Relaxed structures from a DFT study of NMe3 adsorbed on bare RuAl(110)

They can include metastable forms and reference structures, such as a clean host or a free molecule. Learned potentials proposed many of the starting structures, and made any amorphous part.

A slab (Al32C3H9NRu32), relaxed in r2SCAN+rVV10 with the first 32 atoms held:
77
Lattice="11.9071 0 0 -5.9535 8.4196 0 0 0 27" pbc="T T F"
Al 1.488 0 5
Al 4.465 0 5
Al 7.442 0 5
Al 10.419 0 5
Ru 0 2.105 5
Ru 2.977 2.105 5
Ru 5.954 2.105 5
Ru 8.93 2.105 5
Al -1.488 4.21 5
Al 1.488 4.21 5
Al 4.465 4.21 5
Al 7.442 4.21 5
Ru -2.977 6.315 5
Ru 0 6.315 5
Ru 2.977 6.315 5
Ru 5.954 6.315 5
Ru 0 0 7.105
Ru 2.977 0 7.105
Ru 5.954 0 7.105
Ru 8.93 0 7.105
Al -1.488 2.105 7.105
Al 1.488 2.105 7.105
Al 4.465 2.105 7.105
Al 7.442 2.105 7.105
Ru -2.977 4.21 7.105
Ru 0 4.21 7.105
Ru 2.977 4.21 7.105
Ru 5.954 4.21 7.105
Al -4.465 6.315 7.105
Al -1.488 6.315 7.105
Al 1.488 6.315 7.105
Al 4.465 6.315 7.105
Al 4.459 0.002 9.186
Al 7.448 0.001 9.187
Ru 0 2.099 9.191
Ru 2.975 2.115 9.189
Ru 5.954 2.109 9.189
Ru 8.933 2.114 9.19
Al -1.474 4.208 9.191
Al 1.475 4.209 9.194
Al 4.491 4.21 9.222
Al 7.417 4.21 9.22
Ru -2.972 6.304 9.188
Ru 0 6.318 9.192
Ru 2.972 6.304 9.189
Ru 5.954 6.313 9.191
Al -4.455 8.418 9.184
Al 4.456 8.417 9.185
Ru 0.006 0.002 11.269
Ru 2.975 0 11.295
Ru 5.95 0.003 11.275
Ru 8.929 0.001 11.29
Al 1.488 2.106 11.287
Al 4.47 2.109 11.25
Al 7.437 2.109 11.255
Al 10.421 2.099 11.29
Ru -2.959 4.209 11.268
Ru -0.003 4.209 11.312
Ru 2.96 4.216 11.271
Al -1.485 6.318 11.29
Al 1.482 6.32 11.292
Al 4.463 6.316 11.253
Al 7.447 6.305 11.251
Ru 5.95 4.214 11.485
N 5.904 4.255 13.821
H 3.794 4.322 13.922
H 7.947 3.779 14.032
H 5.29 6.272 14.015
H 6.851 2.384 14.076
H 4.497 2.697 14.06
H 7.043 6.019 14.059
C 4.618 3.741 14.344
C 6.982 3.418 14.392
C 6.081 5.616 14.374
H 4.6 3.823 15.44
H 6.954 3.469 15.49
H 6.047 5.574 15.471

A slab (Al32C3H9NRu32), relaxed in r2SCAN+rVV10 with the first 32 atoms held:
77
Lattice="11.9071 0 0 -5.9535 8.4196 0 0 0 27" pbc="T T F"
Al 1.488 0 5
Al 4.465 0 5
Al 7.442 0 5
Al 10.419 0 5
Ru 0 2.105 5
Ru 2.977 2.105 5
Ru 5.954 2.105 5
Ru 8.93 2.105 5
Al -1.488 4.21 5
Al 1.488 4.21 5
Al 4.465 4.21 5
Al 7.442 4.21 5
Ru -2.977 6.315 5
Ru 0 6.315 5
Ru 2.977 6.315 5
Ru 5.954 6.315 5
Ru 0 0 7.105
Ru 2.977 0 7.105
Ru 5.954 0 7.105
Ru 8.93 0 7.105
Al -1.488 2.105 7.105
Al 1.488 2.105 7.105
Al 4.465 2.105 7.105
Al 7.442 2.105 7.105
Ru -2.977 4.21 7.105
Ru 0 4.21 7.105
Ru 2.977 4.21 7.105
Ru 5.954 4.21 7.105
Al -4.465 6.315 7.105
Al -1.488 6.315 7.105
Al 1.488 6.315 7.105
Al 4.465 6.315 7.105
Al 1.488 0 9.186
Al 10.413 -0.001 9.204
Ru 0.001 2.102 9.193
Ru 2.976 2.102 9.193
Ru 5.951 2.101 9.19
Ru 8.933 2.102 9.189
Al -1.489 4.21 9.185
Al 1.488 4.21 9.187
Al 4.465 4.21 9.185
Al 7.442 4.209 9.189
Ru -2.978 6.318 9.192
Ru -0.003 6.317 9.19
Ru 2.981 6.318 9.19
Ru 5.955 6.317 9.192
Al -1.482 8.419 9.204
Al 1.488 8.419 9.205
Ru 2.96 0.001 11.284
Al 1.487 2.113 11.294
Al 4.471 2.095 11.287
Al 7.443 2.123 11.257
Al 10.414 2.092 11.284
Ru -2.966 4.216 11.286
Ru -0.011 4.203 11.284
Ru 2.985 4.201 11.282
Ru 5.947 4.216 11.283
Al -1.486 6.327 11.284
Al 1.488 6.297 11.256
Al 4.462 6.323 11.287
Al 7.443 6.306 11.291
Ru -5.937 8.418 11.284
Ru 0.013 8.415 11.336
Ru 2.965 8.414 11.335
H 6.098 0.012 13.333
H 8.78 0.038 13.331
H 1.496 6.312 14.064
C 6.241 0.334 14.431
C 8.636 0.35 14.431
H 6.247 1.422 14.437
H 8.617 1.438 14.443
H 3.564 8.393 14.95
N 1.488 8.221 14.975
H -0.589 8.37 14.952
C 1.497 6.776 15.066
H 0.611 6.434 15.602
H 2.389 6.444 15.596

A slab (Al32C3H9NRu32), relaxed in rev-vdW-DF2 with the first 32 atoms held:
77
Lattice="11.9714 0 0 -5.9857 8.465 0 0 0 27.1458" pbc="T T F"
Al 1.496 0 5.027
Al 4.489 0 5.027
Al 7.482 0 5.027
Al 10.475 0 5.027
Ru 0 2.116 5.027
Ru 2.993 2.116 5.027
Ru 5.986 2.116 5.027
Ru 8.978 2.116 5.027
Al -1.496 4.233 5.027
Al 1.496 4.233 5.027
Al 4.489 4.233 5.027
Al 7.482 4.233 5.027
Ru -2.993 6.349 5.027
Ru 0 6.349 5.027
Ru 2.993 6.349 5.027
Ru 5.986 6.349 5.027
Ru 0 0 7.143
Ru 2.993 0 7.143
Ru 5.986 0 7.143
Ru 8.978 0 7.143
Al -1.496 2.116 7.143
Al 1.496 2.116 7.143
Al 4.489 2.116 7.143
Al 7.482 2.116 7.143
Ru -2.993 4.233 7.143
Ru 0 4.233 7.143
Ru 2.993 4.233 7.143
Ru 5.986 4.233 7.143
Al -4.489 6.349 7.143
Al -1.496 6.349 7.143
Al 1.496 6.349 7.143
Al 4.489 6.349 7.143
Al 4.482 0.001 9.229
Al 7.489 0.001 9.23
Ru 0 2.111 9.24
Ru 2.99 2.126 9.238
Ru 5.986 2.12 9.237
Ru 8.982 2.126 9.239
Al -1.484 4.231 9.233
Al 1.484 4.231 9.233
Ru -2.989 6.338 9.237
Ru 2.988 6.337 9.238
Ru 5.986 6.346 9.241
Ru 0 6.351 9.241
Al -4.479 8.463 9.228
Al 4.48 8.463 9.228
Al 4.518 4.232 9.268
Al 7.454 4.233 9.268
Ru 0.003 0.002 11.311
Ru 2.992 0 11.338
Ru 5.983 0.001 11.318
Ru 8.979 0.001 11.333
Al 4.494 2.119 11.327
Al 7.478 2.117 11.331
Ru -2.971 4.234 11.314
Ru 0 4.231 11.349
Ru 2.971 4.236 11.315
Al -4.484 6.343 11.329
Al 4.485 6.346 11.332
Al 1.495 2.113 11.37
Al 10.477 2.112 11.372
Al -1.493 6.353 11.373
Al 1.492 6.355 11.375
Ru 5.985 4.236 11.53
N 5.973 4.267 13.884
H 8.071 3.991 14.049
H 3.859 4.129 14.019
H 7.107 2.487 14.131
H 4.723 2.567 14.13
H 5.149 6.219 14.088
H 6.933 6.153 14.1
C 7.145 3.541 14.436
C 4.749 3.624 14.424
C 6.019 5.645 14.434
H 7.138 3.599 15.542
H 4.743 3.692 15.53
H 6.01 5.605 15.541

A slab (Al32C3H9NRu32), relaxed in vdW-DF2 with the first 32 atoms held:
77
Lattice="12.2309 0 0 -6.1155 8.6486 0 0 0 27.7344" pbc="T T F"
Al 1.528 0 5.136
Al 4.586 0 5.136
Al 7.644 0 5.136
Al 10.702 0 5.136
Ru 0 2.162 5.136
Ru 3.058 2.162 5.136
Ru 6.116 2.162 5.136
Ru 9.173 2.162 5.136
Al -1.529 4.324 5.136
Al 1.529 4.324 5.136
Al 4.586 4.324 5.136
Al 7.644 4.324 5.136
Ru -3.058 6.487 5.136
Ru 0 6.487 5.136
Ru 3.058 6.487 5.136
Ru 6.116 6.487 5.136
Ru 0 0 7.298
Ru 3.058 0 7.298
Ru 6.116 0 7.298
Ru 9.173 0 7.298
Al -1.528 2.162 7.298
Al 1.529 2.162 7.298
Al 4.586 2.162 7.298
Al 7.644 2.162 7.298
Ru -3.058 4.324 7.298
Ru 0 4.324 7.298
Ru 3.058 4.324 7.298
Ru 6.116 4.324 7.298
Al -4.586 6.487 7.298
Al -1.528 6.487 7.298
Al 1.529 6.487 7.298
Al 4.586 6.487 7.298
Al 4.579 0.001 9.428
Al 7.651 0.001 9.429
Ru 0 2.158 9.436
Ru 3.056 2.172 9.434
Ru 6.116 2.169 9.437
Ru 9.176 2.173 9.434
Al -1.516 4.323 9.43
Al 1.515 4.324 9.43
Ru -3.054 6.476 9.433
Ru 0 6.49 9.437
Ru 3.054 6.475 9.434
Ru 6.116 6.481 9.44
Al -4.577 8.647 9.427
Al 4.578 8.646 9.428
Al 4.619 4.324 9.471
Al 7.613 4.325 9.47
Ru 0.004 0.002 11.562
Ru 3.057 0 11.588
Ru 6.112 0 11.568
Ru 9.173 0 11.582
Al 1.527 2.159 11.61
Al 4.589 2.164 11.569
Al 7.642 2.161 11.569
Al 10.705 2.156 11.613
Ru -3.035 4.324 11.561
Ru -0.001 4.324 11.597
Ru 3.034 4.328 11.56
Al -4.58 6.48 11.568
Al -1.526 6.491 11.613
Al 1.524 6.494 11.615
Al 4.583 6.486 11.574
Ru 6.114 4.325 11.786
N 6.094 4.349 14.337
H 8.161 3.883 14.52
H 3.969 4.397 14.459
H 7.221 6.144 14.54
H 5.465 6.377 14.516
H 7.083 2.475 14.551
H 4.678 2.775 14.555
C 7.206 3.505 14.884
C 4.796 3.812 14.862
C 6.269 5.737 14.875
H 7.199 3.53 15.983
H 4.778 3.865 15.96
H 6.252 5.721 15.974
